LiO8 (I4mm)

LiO8 was modelled from NaO8 (Cm; itself a constructed crystal) by replacing Na by Li.

Method
The geometry is from r2SCAN (our DFT code, 500 eV cutoff) under symmetry constraints. Single-point runs followed with the hybrid HSE06 (our DFT code) and RPA@r2SCAN (VASP). Values from PBEsol (our DFT code) follow a separate relaxation.

Computing times, on virtual CPUs of a shared AMD EPYC server
Method | k-points | One run
r2SCAN (our DFT code) | 8×8×8 | 32 s on 1 CPU
r2SCAN (VASP) | 8×8×8 | not given
PBEsol (our DFT code) | 8×8×8 | 34 s on 1 CPU
r2SCAN+D3(BJ)-ATM (our DFT code) | 8×8×8 | 19 s on 1 CPU
mBEEF (VASP) | 8×8×8 | not given
HSE06 (our DFT code) | 8×8×8 | 1.9 min on 4 CPUs
RPA@r2SCAN (VASP) | n/a | not given
One run is the wall time to compute the 9-atom cell from scratch, at fixed geometry with those k-points, plus any analysis of its bands, orbitals and charges, which differs between methods. The RPA's time for a cell covers about twenty starts of its program, on the primitive cell and several k-meshes, which count as one run.

A machine-learned potential finds that this structure, once disturbed, distorts and gains at least 13 meV per atom. The RPA's numerical error is about 5 meV per atom in a crystal with a clear gap and 15 in one without, or at times three times that, so it doesn't resolve smaller differences. HSE06 tends to make a metal's bands too wide and its moments too large, so a GGA is often nearer to measurement. The density of states is a broadened average over interpolated bands, and can be 20% or more from the value at the Fermi level itself.

Properties
Property | Method and value
Formation energy (eV/atom) | r2SCAN gives −0.185, PBEsol gives −0.364, RPA@r2SCAN gives −0.117
Volume per atom (Å³) | r2SCAN gives 10.29, PBEsol gives 10.37
Density of states at E_F (states/eV per atom) | r2SCAN gives 0.33, HSE06 gives 0.25, PBEsol gives 0.33
Highest phonon at Γ (cm⁻¹) | PBEsol gives 1503

It has no band gap in r2SCAN, and the states at the Fermi level are mainly O p. It has none in HSE06 either.

Stability
At 0 K, PBEsol finds it unstable against strain.

Structure
The crystal is tetragonal (I4mm). Its primitive cell in extended XYZ format, in Å:
9
Lattice="3.9002 -3.4327 -0.4656 3.9002 3.4327 -0.4656 -3.4933 0 3.8741" pbc="T T T"
O 5.591 0 0.631
O 2.876 0 0.695
O 1.665 0 0.885
O -0.988 0 1.462
O -0.803 -1.565 3.015
O -0.803 1.565 3.015
O 1.881 1.823 2.695
O 1.881 -1.823 2.695
Li 4.381 0 2.396